Relaxed point defects in Hf7TiO16 (P1)

Each is one defect in a periodic cell, named by the atoms that it adds and removes. Nearby atoms may have rearranged, and its site needn't be the most stable one. Unless it was free, the lattice is the bulk crystal's, which may come from another functional.

O in place of one Hf atom (Hf27O65Ti4, charge -1, atomic moments summing to 0.9 μB), loosely relaxed in r2SCAN:
96
Lattice="-7.1295 7.116 0.0012 0.0535 -0.0735 -10.4872 -10.5292 -3.6104 -5.2459" pbc="T T T"
Hf -14.139 -0.005 -15.677
O -10.78 -2.058 -14.398
O -14.301 1.601 -14.444
O -12.575 -0.252 -14.086
O -16.119 3.28 -14.109
O -9.429 -0.028 -13.671
O -13.086 3.585 -13.641
Hf -8.91 -1.987 -13.096
Hf -12.442 1.628 -13.117
Hf -5.23 -1.786 -12.772
Hf -8.691 1.682 -12.821
O -10.736 2.25 -12.288
O -7.229 -1.284 -12.218
O -10.501 5.186 -11.869
O -10.514 -1.894 -11.816
O -14.095 1.691 -11.783
O -7.056 1.68 -11.597
O -8.698 3.539 -11.579
O -12.187 -0.001 -11.482
O -15.828 3.523 -11.506
O -5.094 -0.246 -11.317
O -12.579 3.92 -11.07
O -9.146 0.366 -11.004
O -2.081 0.47 -11.015
Hf -10.591 3.509 -10.572
Hf -6.948 -0.062 -10.493
Hf 0.035 -0.078 -10.452
Hf -14.048 0.002 -10.532
Hf -7.197 3.27 -10.181
Ti -10.66 -0.07 -10.107
Ti -3.619 -0.096 -10.109
Hf -14.27 3.397 -10.146
O -11.256 1.735 -9.653
O -4.186 1.775 -9.665
O -7.64 -1.78 -9.575
O -7.75 5.318 -9.624
O -10.76 -1.973 -9.178
O -14.376 1.527 -9.16
O -10.807 5.144 -9.223
O -7.278 1.477 -9.059
O -12.593 -0.283 -8.899
O -16.145 3.34 -8.887
O -9.067 3.278 -8.937
O -5.459 -0.23 -8.84
O -5.914 3.557 -8.459
O -9.561 0.02 -8.407
O -2.47 0.028 -8.399
O -13.019 3.541 -8.407
Hf -8.912 -1.919 -7.879
Hf -12.499 1.555 -7.884
Hf -9.021 5.161 -7.936
Hf -5.419 1.582 -7.843
Hf -5.327 -1.83 -7.559
Hf -8.826 1.709 -7.512
Hf -1.805 1.738 -7.515
Hf -15.94 1.787 -7.498
Hf -5.429 5.288 -7.539
O -7.244 -1.229 -6.987
O -10.836 2.242 -6.982
O -7.356 5.878 -7.033
O -3.767 2.314 -6.898
O -14.074 1.644 -6.603
O -10.499 -1.82 -6.507
O -6.994 1.755 -6.519
O -10.627 5.27 -6.527
O -12.377 -0.137 -6.264
O -5.17 0.058 -6.293
O -8.748 3.54 -6.287
O -15.77 3.535 -6.214
O -9.073 0.474 -5.811
O -2.049 0.531 -5.785
O -5.651 4.012 -5.751
O -12.732 4.024 -5.747
Hf -0.059 0.006 -5.272
Hf -10.597 3.472 -5.254
Hf -7.014 0.027 -5.204
Hf -3.692 -0.282 -4.873
Hf -10.748 -0.155 -4.909
Ti -7.247 3.385 -4.883
Ti -14.263 3.582 -4.795
O -7.946 5.405 -4.501
O -7.77 -1.767 -4.393
O -11.345 1.796 -4.401
O -4.252 1.867 -4.248
O -7.332 1.659 -3.991
O -10.812 5.042 -3.912
O -5.529 -0.404 -3.82
O -9.112 3.28 -3.717
O -2.454 0.027 -3.186
O -6.527 3.992 -3.211
O -4.829 2.075 -2.933
Hf -8.944 5.121 -2.668
Hf -1.732 1.7 -2.362
O -3.833 2.25 -1.98
O -7.382 6.051 -1.74
O -5.604 4.09 -0.602

O in place of one Hf atom (Hf27O65Ti4, charge -3, atomic moments summing to 0.9 μB), loosely relaxed in r2SCAN:
96
Lattice="-7.1295 7.116 0.0012 0.0535 -0.0735 -10.4872 -10.5292 -3.6104 -5.2459" pbc="T T T"
Hf -14.124 -0.019 -15.63
O -10.787 -2.04 -14.485
O -14.314 1.589 -14.389
O -12.569 -0.241 -14.059
O -16.136 3.244 -14.141
O -9.434 -0.05 -13.682
O -13.097 3.569 -13.659
Hf -8.894 -2.012 -13.152
Hf -12.463 1.636 -13.084
Hf -5.21 -1.799 -12.816
Hf -8.692 1.641 -12.804
O -10.75 2.202 -12.261
O -7.235 -1.297 -12.245
O -10.507 -2.005 -11.929
O -10.481 5.168 -11.896
O -14.075 1.643 -11.754
O -7.046 1.671 -11.586
O -15.807 3.481 -11.527
O -8.717 3.486 -11.55
O -12.185 -0.104 -11.389
O -5.114 -0.27 -11.336
O -12.579 3.91 -11.094
O -9.154 0.339 -11.01
O -5.566 4.09 -10.966
Hf -10.585 3.533 -10.572
Hf -6.975 -0.082 -10.502
Hf -0.006 -0.063 -10.501
Hf -7.21 3.276 -10.159
Hf -14.269 3.38 -10.163
Ti -3.639 -0.111 -10.139
Ti -10.693 -0.008 -10.063
O -4.21 1.777 -9.661
O -7.681 -1.802 -9.6
O -11.222 1.796 -9.619
O -7.808 5.338 -9.649
O -10.824 -1.947 -9.286
O -10.815 5.152 -9.245
O -7.292 1.472 -9.064
O -14.336 1.584 -9.148
O -5.477 -0.232 -8.856
O -16.203 3.303 -8.891
O -9.051 3.3 -8.894
O -12.501 -0.131 -8.796
O -2.453 0.031 -8.477
O -9.542 0.012 -8.407
O -5.943 3.544 -8.4
O -13.015 3.588 -8.42
Hf -8.969 -1.941 -7.896
Hf -9.006 5.185 -7.92
Hf -12.525 1.643 -7.812
Hf -5.414 1.577 -7.833
Hf -5.331 -1.809 -7.557
Hf -8.816 1.7 -7.501
Hf -1.81 1.724 -7.528
Hf -5.362 5.274 -7.541
O -7.287 5.777 -7.057
O -7.268 -1.246 -7.012
O -10.819 2.231 -6.961
O -3.762 2.319 -6.95
O -10.624 -1.857 -6.637
O -10.632 5.212 -6.572
O -6.995 1.704 -6.523
O -14.082 1.781 -6.482
O -5.155 0.035 -6.299
O -8.736 3.491 -6.252
O -12.404 -0.074 -6.226
O -15.824 3.572 -6.24
O -1.995 0.341 -5.963
O -9.082 0.429 -5.819
O -12.734 4.025 -5.754
O -5.614 3.91 -5.615
Hf -0.073 -0.042 -5.312
Hf -7.006 -0.002 -5.2
Hf -10.597 3.479 -5.242
Hf -3.552 3.464 -5.136
Hf -3.63 -0.231 -4.87
Hf -10.776 -0.133 -4.94
Ti -14.279 3.495 -4.875
Ti -7.259 3.382 -4.82
O -8.013 5.369 -4.602
O -7.751 -1.804 -4.428
O -11.376 1.803 -4.398
O -3.564 1.679 -4.316
O -7.343 1.617 -3.983
O -10.826 5.034 -3.91
O -5.507 -0.368 -3.818
O -9.174 3.206 -3.711
O -2.287 -0.116 -3.201
O -6.767 4.008 -3.088
O -4.57 3.28 -2.725
Hf -8.868 5.051 -2.714
Hf -1.915 1.695 -2.509
Hf -5.46 5.317 -2.236
O -3.966 2.472 -1.821
O -7.388 6.006 -1.697
O -2.247 0.6 -0.614

O in place of one Hf atom (Hf27O65Ti4, charge -5, atomic moments summing to 0.9 μB), loosely relaxed in r2SCAN:
96
Lattice="-7.1295 7.116 0.0012 0.0535 -0.0735 -10.4872 -10.5292 -3.6104 -5.2459" pbc="T T T"
O -10.75 -2.069 -14.556
O -14.312 1.507 -14.387
O -16.092 3.222 -14.178
O -12.517 -0.27 -14.112
O -9.438 -0.048 -13.678
O -13.088 3.537 -13.689
Hf -8.897 -2.026 -13.194
Hf -12.462 1.584 -13.111
Hf -5.265 -1.819 -12.839
Hf -8.696 1.655 -12.794
O -10.746 2.168 -12.263
O -7.263 -1.316 -12.237
O -10.53 -2.045 -12.02
O -10.554 5.034 -12.029
O -14.078 1.652 -11.775
O -7.033 1.671 -11.587
O -12.173 -0.071 -11.463
O -15.808 3.487 -11.547
O -8.714 3.498 -11.547
O -5.142 -0.401 -11.253
O -12.607 3.887 -11.103
O -9.125 0.338 -11.027
O -2.059 0.076 -10.9
O -5.579 4.12 -10.936
Hf -10.61 3.555 -10.575
Hf -6.995 -0.076 -10.486
Hf -14.044 -0.105 -10.429
Hf -14.282 3.401 -10.162
Ti -10.663 0.005 -10.067
Ti -3.699 0.102 -10.107
Hf -7.217 3.28 -10.141
O -7.672 -1.792 -9.589
O -11.232 1.823 -9.613
O -7.758 5.3 -9.615
O -10.635 -1.888 -9.436
O -4.239 1.877 -9.435
O -10.824 5.161 -9.267
O -14.311 1.595 -9.183
O -7.313 1.475 -9.047
O -12.405 -0.15 -8.93
O -16.184 3.276 -8.9
O -9.068 3.299 -8.917
O -5.486 -0.184 -8.809
O -9.559 0.049 -8.403
O -2.513 0.047 -8.389
O -13.04 3.592 -8.405
O -6.044 3.552 -8.347
Hf -9.034 -1.959 -7.91
Hf -9.037 5.185 -7.947
Hf -12.556 1.595 -7.827
Hf -5.459 1.611 -7.762
Hf -5.353 -1.808 -7.556
Hf -5.37 5.265 -7.563
Hf -8.861 1.735 -7.497
Hf -1.836 1.73 -7.548
O -7.317 5.819 -7.062
O -7.298 -1.222 -7.025
O -10.856 2.304 -6.986
O -3.767 2.316 -6.878
O -10.753 -1.966 -6.75
O -10.639 5.274 -6.593
O -7.061 1.721 -6.492
O -13.994 2.006 -6.35
O -12.267 0.039 -6.302
O -5.194 0.071 -6.254
O -8.768 3.54 -6.271
O -15.829 3.603 -6.284
O -2.012 0.441 -5.863
O -9.112 0.412 -5.844
O -5.602 3.925 -5.677
O -12.713 4.136 -5.727
Hf -0.066 -0.028 -5.321
Hf -10.615 3.534 -5.262
Hf -7.048 -0.019 -5.192
Hf -10.776 -0.124 -4.917
Ti -14.265 3.424 -4.902
Hf -3.67 -0.142 -4.833
Ti -7.228 3.403 -4.796
O -7.96 5.374 -4.558
O -7.763 -1.801 -4.437
O -11.337 1.834 -4.392
O -3.708 1.788 -4.183
O -7.41 1.606 -3.99
O -10.815 5.114 -3.979
O -5.539 -0.341 -3.78
O -9.149 3.275 -3.687
O -2.277 -0.039 -3.18
O -6.533 3.907 -3.175
Hf -8.906 5.11 -2.698
Hf -2.162 1.828 -2.488
Hf -5.37 5.254 -2.26
O -3.931 3.585 -2.191
O -7.316 5.874 -1.734
O -3.617 1.727 -1.171
Hf -3.666 3.605 -0.121
Hf -7.188 7.068 -0.07

O in place of one Ti atom (Hf28O65Ti3, charge -2), loosely relaxed in r2SCAN:
96
Lattice="-7.1295 7.116 0.0012 0.0535 -0.0735 -10.4872 -10.5292 -3.6104 -5.2459" pbc="T T T"
O -10.804 -2.177 -14.354
O -12.442 -0.361 -14.188
O -14.325 1.217 -14.186
O -16.12 3.234 -14.127
O -13.006 3.565 -13.767
O -9.712 0.04 -13.49
Hf -8.922 -2.044 -13.172
Hf -12.478 1.448 -13.179
Hf -15.84 1.685 -12.853
Hf -5.206 -1.784 -12.752
Hf -8.916 1.699 -12.772
O -7.233 -1.299 -12.278
O -10.855 2.329 -12.253
O -10.468 -1.9 -11.78
O -7.043 1.681 -11.802
O -10.531 5.278 -11.785
O -14.015 1.734 -11.722
O -15.793 3.491 -11.552
O -12.187 -0.066 -11.503
O -5.149 -0.032 -11.514
O -8.79 3.504 -11.509
O -12.619 4.031 -11.116
O -9.126 0.418 -10.959
O -2.067 0.444 -10.99
O -5.532 3.997 -11.041
Hf -14.054 -0.096 -10.496
Hf -7.035 -0.093 -10.514
Hf -10.643 3.519 -10.51
Hf -14.267 3.329 -10.173
Hf -7.213 3.406 -10.151
Ti -10.655 -0.133 -10.054
Ti -3.585 -0.058 -10.092
O -4.198 1.757 -9.656
O -7.684 -1.796 -9.615
O -11.246 1.733 -9.647
O -7.776 5.359 -9.616
O -10.731 -1.999 -9.176
O -14.309 1.504 -9.169
O -7.305 1.524 -9.199
O -10.856 5.173 -9.209
O -16.127 3.256 -8.992
O -12.54 -0.287 -8.909
O -5.523 -0.237 -8.926
O -9.098 3.349 -8.909
O -9.573 0.024 -8.392
O -2.549 0.037 -8.397
O -13.032 3.567 -8.397
O -6.084 3.56 -8.386
Hf -8.941 -2.039 -7.877
Hf -12.466 1.559 -7.861
Hf -5.426 1.614 -7.893
Hf -9.01 5.196 -7.895
Hf -5.334 -1.782 -7.589
Hf -8.856 1.765 -7.573
Hf -1.754 1.721 -7.528
Hf -15.873 1.753 -7.51
O -7.27 -1.237 -7.023
O -3.75 2.335 -7.006
O -10.831 2.384 -7.013
O -7.356 5.887 -7.009
O -14.06 1.588 -6.632
O -7.021 1.717 -6.611
O -10.53 -1.824 -6.492
O -15.867 3.553 -6.463
O -10.637 5.261 -6.532
O -12.208 -0.006 -6.278
O -5.191 0.032 -6.331
O -8.687 3.588 -6.258
O -2.01 0.463 -5.811
O -9.12 0.712 -5.826
O -5.627 4.023 -5.757
O -12.534 4.191 -5.568
Hf -14.101 0.022 -5.257
Hf -7.161 0.025 -5.313
Hf 0.002 -0.03 -5.296
Hf -17.511 3.492 -5.247
Hf -10.523 3.468 -5.227
Hf -10.614 -0.24 -4.875
Hf -3.686 -0.172 -4.926
Ti -7.172 3.516 -4.851
O -13.561 3.65 -4.693
O -8.35 -1.297 -4.472
O -11.296 1.811 -4.384
O -4.227 1.807 -4.384
O -7.774 5.331 -4.39
O -7.289 1.649 -3.977
O -10.818 5.127 -3.885
O -5.569 -0.227 -3.695
O -9.065 3.337 -3.644
O -2.418 0.051 -3.177
O -6.062 3.629 -3.182
Hf -5.491 1.673 -2.669
Hf -9.009 5.187 -2.623
Hf -1.841 1.766 -2.276
O -3.792 2.322 -1.785
O -7.369 5.829 -1.707

O in place of one Ti atom (Hf28O65Ti3, charge -4), loosely relaxed in r2SCAN:
96
Lattice="-7.1295 7.116 0.0012 0.0535 -0.0735 -10.4872 -10.5292 -3.6104 -5.2459" pbc="T T T"
O -10.783 -2.145 -14.412
O -14.366 1.245 -14.197
O -12.446 -0.302 -14.14
O -16.182 3.185 -14.128
O -12.825 3.518 -13.58
O -9.547 -0.087 -13.51
Hf -8.87 -2.097 -13.195
Hf -12.51 1.606 -13.192
Hf -5.258 -1.887 -12.794
Hf -12.284 -1.844 -12.775
Hf -8.982 1.677 -12.827
O -7.22 -1.352 -12.225
O -10.843 2.231 -12.131
O -10.467 -1.982 -11.875
O -7.104 1.632 -11.832
O -10.562 5.225 -11.839
O -14.015 1.722 -11.712
O -15.789 3.471 -11.552
O -5.155 -0.018 -11.465
O -8.795 3.5 -11.514
O -12.184 -0.11 -11.399
O -2.082 0.437 -10.99
O -5.619 3.966 -11.021
O -12.593 4.064 -10.97
O -9.161 0.405 -10.932
Hf -10.542 -3.606 -10.542
Hf -7.047 -0.086 -10.516
Hf -10.639 3.532 -10.495
Hf -14.053 -0.062 -10.448
Hf -14.276 3.37 -10.168
Ti -3.618 -0.016 -10.1
Hf -7.269 3.402 -10.138
Ti -10.695 -0.02 -9.983
O -7.703 -1.772 -9.61
O -11.292 1.791 -9.56
O -4.195 1.795 -9.618
O -7.81 5.364 -9.63
O -10.75 -1.93 -9.204
O -7.319 1.53 -9.175
O -14.343 1.571 -9.204
O -10.847 5.217 -9.213
O -16.163 3.313 -8.993
O -5.521 -0.172 -8.927
O -9.107 3.358 -8.883
O -12.584 -0.205 -8.806
O -9.576 0.056 -8.361
O -2.521 0.083 -8.403
O -6.113 3.568 -8.366
O -13.07 3.622 -8.35
Hf -8.952 -1.995 -7.867
Hf -5.436 1.652 -7.865
Hf -9.007 5.225 -7.892
Hf -12.531 1.701 -7.731
Hf -5.285 -1.731 -7.622
Hf -5.322 5.282 -7.579
Hf -8.833 1.766 -7.518
O -7.277 -1.164 -7.083
O -10.735 2.358 -7.024
O -3.766 2.357 -6.978
O -7.359 5.862 -6.988
O -14.256 1.376 -6.771
O -10.566 5.386 -6.567
O -10.572 -1.797 -6.51
O -7.004 1.781 -6.546
O -15.905 3.56 -6.475
O -5.201 0.042 -6.316
O -12.251 0.076 -6.194
O -8.741 3.581 -6.2
O -2.002 0.513 -5.799
O -9.073 0.576 -5.826
O -12.588 4.352 -5.752
O -12.75 2.906 -5.718
O -5.644 4.021 -5.739
Hf -7.127 -0.034 -5.293
Hf -17.54 3.489 -5.261
Hf -14.17 0.042 -5.239
Hf -10.756 3.474 -5.237
Hf -10.651 -0.215 -4.852
Hf -3.669 -0.136 -4.93
Ti -7.237 3.462 -4.901
O -8.097 -1.472 -4.436
O -4.213 1.827 -4.355
O -7.744 5.351 -4.379
O -11.014 1.743 -4.201
O -7.311 1.629 -3.994
O -10.806 5.175 -3.944
O -5.547 -0.211 -3.664
O -9.074 3.367 -3.633
O -2.394 0.079 -3.186
O -6.081 3.591 -3.174
Hf -9.036 5.183 -2.657
Hf -5.512 1.655 -2.648
Hf -1.877 1.803 -2.278
Hf -5.47 5.358 -2.344
O -3.811 2.259 -1.739
O -7.422 5.84 -1.704

O in place of one Ti atom (Hf28O65Ti3, charge -1, atomic moments summing to 0.9 μB), loosely relaxed in r2SCAN:
96
Lattice="-7.1295 7.116 0.0012 0.0535 -0.0735 -10.4872 -10.5292 -3.6104 -5.2459" pbc="T T T"
O -10.778 -2.154 -14.363
O -12.446 -0.367 -14.176
O -14.312 1.249 -14.195
O -16.128 3.233 -14.132
O -13.07 3.595 -13.784
O -9.591 -0.003 -13.579
Hf -12.485 1.42 -13.153
Hf -8.914 -2.064 -13.143
Hf -15.842 1.683 -12.854
Hf -8.91 1.691 -12.783
Hf -5.202 -1.747 -12.719
O -10.853 2.316 -12.267
O -7.225 -1.308 -12.249
O -10.476 -1.901 -11.782
O -7.051 1.681 -11.816
O -10.523 5.301 -11.77
O -14.017 1.739 -11.72
O -15.789 3.499 -11.558
O -12.187 -0.059 -11.512
O -5.151 -0.018 -11.514
O -8.797 3.5 -11.511
O -12.61 4.017 -11.133
O -9.141 0.412 -10.982
O -2.057 0.453 -10.99
O -5.539 3.999 -11.044
Hf -14.055 -0.095 -10.492
Hf -7.053 -0.085 -10.512
Hf -10.642 3.51 -10.509
Hf -14.262 3.335 -10.172
Hf -7.227 3.411 -10.151
Ti -3.575 -0.064 -10.107
Ti -10.658 -0.138 -10.048
O -4.186 1.761 -9.664
O -7.662 -1.797 -9.599
O -11.24 1.731 -9.641
O -7.784 5.355 -9.608
O -10.738 -2.003 -9.172
O -14.303 1.512 -9.166
O -7.319 1.535 -9.208
O -10.864 5.178 -9.217
O -16.126 3.262 -8.99
O -12.539 -0.283 -8.915
O -5.529 -0.217 -8.94
O -9.111 3.349 -8.894
O -9.566 0.022 -8.397
O -2.549 0.029 -8.395
O -13.009 3.566 -8.401
O -6.063 3.562 -8.402
Hf -8.936 -2.03 -7.873
Hf -12.475 1.56 -7.858
Hf -5.416 1.631 -7.909
Hf -9.018 5.193 -7.884
Hf -5.329 -1.757 -7.648
Hf -8.86 1.753 -7.564
Hf -1.755 1.706 -7.528
Hf -15.865 1.761 -7.508
O -7.25 -1.255 -7.006
O -3.746 2.343 -7.011
O -10.838 2.362 -6.98
O -7.353 5.882 -7.012
O -14.061 1.62 -6.611
O -7.017 1.706 -6.637
O -10.532 -1.805 -6.488
O -15.885 3.567 -6.459
O -10.681 5.212 -6.526
O -12.232 -0.004 -6.285
O -5.181 0.022 -6.333
O -8.687 3.573 -6.244
O -2.012 0.443 -5.818
O -9.099 0.641 -5.819
O -5.624 4.025 -5.761
O -12.646 4.029 -5.555
Hf -14.118 0.03 -5.265
Hf 0.004 -0.029 -5.294
Hf -7.106 0.056 -5.324
Hf -17.534 3.494 -5.24
Hf -10.499 3.455 -5.203
Hf -10.667 -0.231 -4.905
Hf -3.682 -0.168 -4.914
Ti -7.163 3.536 -4.848
O -13.65 3.818 -4.634
O -8.162 -1.393 -4.428
O -11.303 1.804 -4.364
O -4.219 1.806 -4.391
O -7.789 5.339 -4.389
O -7.271 1.674 -4.001
O -10.863 5.106 -3.889
O -5.564 -0.214 -3.694
O -9.074 3.337 -3.641
O -2.428 0.04 -3.175
O -6.062 3.646 -3.182
Hf -5.49 1.695 -2.675
Hf -9.011 5.187 -2.616
Hf -1.847 1.768 -2.288
O -3.792 2.331 -1.797
O -7.37 5.833 -1.706

O in place of one Ti atom (Hf28O65Ti3, charge -3, atomic moments summing to 0.9 μB), loosely relaxed in r2SCAN:
96
Lattice="-7.1295 7.116 0.0012 0.0535 -0.0735 -10.4872 -10.5292 -3.6104 -5.2459" pbc="T T T"
O -10.79 -2.132 -14.407
O -14.369 1.259 -14.202
O -12.448 -0.29 -14.137
O -16.185 3.2 -14.136
O -12.917 3.53 -13.567
O -9.583 -0.037 -13.533
Hf -8.881 -2.079 -13.197
Hf -12.514 1.633 -13.199
Hf -5.283 -1.895 -12.787
Hf -12.281 -1.84 -12.775
Hf -15.842 1.682 -12.834
Hf -8.946 1.667 -12.772
O -7.236 -1.318 -12.228
O -10.835 2.245 -12.161
O -10.47 -1.974 -11.86
O -10.572 5.208 -11.864
O -7.077 1.65 -11.803
O -14.008 1.715 -11.698
O -15.781 3.477 -11.562
O -5.151 -0.015 -11.47
O -8.787 3.51 -11.504
O -12.174 -0.122 -11.39
O -2.089 0.433 -10.992
O -5.607 3.983 -11.022
O -12.6 4.065 -10.969
O -9.153 0.41 -10.938
Hf -7.047 -0.089 -10.503
Hf -10.642 3.534 -10.498
Hf -14.037 -0.074 -10.45
Hf -14.276 3.352 -10.169
Ti -3.625 -0.012 -10.11
Hf -7.26 3.405 -10.127
Ti -10.692 -0.051 -9.998
O -7.689 -1.784 -9.603
O -11.279 1.779 -9.571
O -4.196 1.798 -9.618
O -7.808 5.369 -9.626
O -10.757 -1.949 -9.203
O -7.333 1.534 -9.17
O -14.336 1.552 -9.181
O -10.851 5.234 -9.24
O -16.162 3.298 -8.997
O -5.531 -0.165 -8.933
O -9.12 3.368 -8.866
O -12.572 -0.217 -8.816
O -9.578 0.048 -8.359
O -2.538 0.078 -8.387
O -13.051 3.6 -8.354
O -6.099 3.569 -8.366
Hf -8.952 -1.997 -7.875
Hf -5.431 1.652 -7.86
Hf -9.011 5.247 -7.904
Hf -12.508 1.663 -7.764
Hf -5.3 -1.73 -7.667
Hf -8.835 1.752 -7.531
O -7.281 -1.166 -7.078
O -10.767 2.355 -6.975
O -3.758 2.353 -6.974
O -7.353 5.853 -6.994
O -14.217 1.446 -6.719
O -7.001 1.752 -6.562
O -10.63 5.24 -6.578
O -10.567 -1.795 -6.504
O -15.9 3.568 -6.478
O -5.18 0.015 -6.325
O -12.258 0.058 -6.215
O -8.688 3.566 -6.196
O -2.008 0.452 -5.816
O -9.081 0.608 -5.808
O -12.868 3.034 -5.738
O -5.618 4.015 -5.739
O -12.79 4.386 -5.72
Hf -7.124 -0.022 -5.294
Hf -0.006 -0.009 -5.305
Hf -17.541 3.502 -5.254
Hf -14.162 0.036 -5.238
Hf -10.495 3.48 -5.211
Hf -10.671 -0.202 -4.867
Hf -3.676 -0.135 -4.917
Ti -7.158 3.474 -4.86
O -8.11 -1.456 -4.436
O -4.204 1.814 -4.35
O -7.743 5.327 -4.379
O -11.128 1.802 -4.299
O -7.281 1.629 -3.977
O -10.811 5.134 -3.98
O -5.542 -0.228 -3.667
O -9.07 3.339 -3.624
O -2.403 0.058 -3.178
O -6.069 3.594 -3.166
Hf -5.5 1.635 -2.638
Hf -9.029 5.186 -2.64
Hf -1.873 1.794 -2.278
Hf -5.442 5.36 -2.324
O -3.808 2.279 -1.746
O -7.407 5.85 -1.706

O in place of one Ti atom (Hf28O65Ti3, charge +1, atomic moments summing to 0.8 μB), loosely relaxed in r2SCAN:
96
Lattice="-7.1295 7.116 0.0012 0.0535 -0.0735 -10.4872 -10.5292 -3.6104 -5.2459" pbc="T T T"
O -10.726 -2.08 -14.416
O -12.527 -0.294 -14.151
O -14.305 1.343 -14.244
O -16.144 3.199 -14.132
O -9.278 -0.115 -13.75
O -13.018 3.512 -13.305
Hf -8.909 -2.101 -13.093
Hf -12.436 1.51 -13.041
Hf -8.865 1.643 -12.813
Hf -5.206 -1.746 -12.745
O -7.226 -1.315 -12.255
O -10.761 2.217 -12.205
O -10.484 -1.937 -11.852
O -7.05 1.663 -11.847
O -10.532 5.281 -11.777
O -14.06 1.678 -11.708
O -12.166 -0.063 -11.485
O -5.145 -0.011 -11.503
O -15.803 3.501 -11.537
O -8.767 3.506 -11.516
O -12.589 3.98 -11.095
O -9.14 0.367 -11.03
O -2.062 0.446 -11.01
Hf -14.051 -0.093 -10.475
Hf -7.052 -0.077 -10.519
Hf -10.59 3.511 -10.498
Hf -7.22 3.427 -10.154
Ti -3.596 -0.08 -10.143
Hf -14.282 3.336 -10.143
Ti -10.664 -0.087 -10.05
O -4.169 1.764 -9.675
O -7.646 -1.798 -9.601
O -11.226 1.75 -9.613
O -7.797 5.358 -9.601
O -10.751 -1.972 -9.21
O -7.322 1.556 -9.232
O -10.862 5.186 -9.232
O -14.318 1.521 -9.147
O -5.522 -0.199 -8.959
O -16.141 3.285 -8.976
O -12.543 -0.26 -8.907
O -9.112 3.355 -8.875
O -9.559 0.037 -8.421
O -2.527 0.036 -8.416
O -13.012 3.574 -8.385
O -6.016 3.574 -8.413
Hf -8.955 -1.99 -7.889
Hf -12.484 1.574 -7.856
Hf -5.393 1.642 -7.941
Hf -9.039 5.21 -7.889
Hf -5.352 -1.737 -7.67
Hf -8.864 1.747 -7.57
Hf -1.797 1.719 -7.539
Hf -15.873 1.787 -7.501
Hf -5.38 5.276 -7.524
O -7.275 -1.2 -7.042
O -3.744 2.358 -7.005
O -7.355 5.855 -6.994
O -10.838 2.31 -6.916
O -7.016 1.702 -6.679
O -14.067 1.659 -6.593
O -10.564 -1.793 -6.527
O -10.711 5.183 -6.533
O -5.168 0.06 -6.355
O -15.917 3.599 -6.434
O -12.261 0 -6.296
O -8.696 3.544 -6.215
O -9.041 0.488 -5.834
O -2.023 0.45 -5.836
O -5.641 4.022 -5.747
O -12.866 4.355 -5.568
Hf -7.029 0.132 -5.372
Hf -14.133 -0.009 -5.336
Hf -0.023 -0.009 -5.278
Hf -17.613 3.5 -5.281
Hf -10.484 3.478 -5.2
Hf -10.715 -0.163 -4.937
Hf -3.682 -0.162 -4.91
O -13.972 4.094 -4.866
Ti -7.172 3.576 -4.818
O -7.511 -1.851 -4.477
O -4.206 1.81 -4.386
O -7.812 5.361 -4.382
O -11.245 1.811 -4.301
O -7.238 1.709 -4.048
O -10.905 5.093 -3.905
O -5.549 -0.175 -3.691
O -9.071 3.336 -3.629
O -2.437 0.03 -3.188
O -6.066 3.672 -3.172
Hf -5.489 1.713 -2.682
Hf -9.017 5.176 -2.607
Hf -1.845 1.765 -2.325
O -3.789 2.34 -1.8
O -7.379 5.838 -1.707
O -5.586 4.07 -0.57
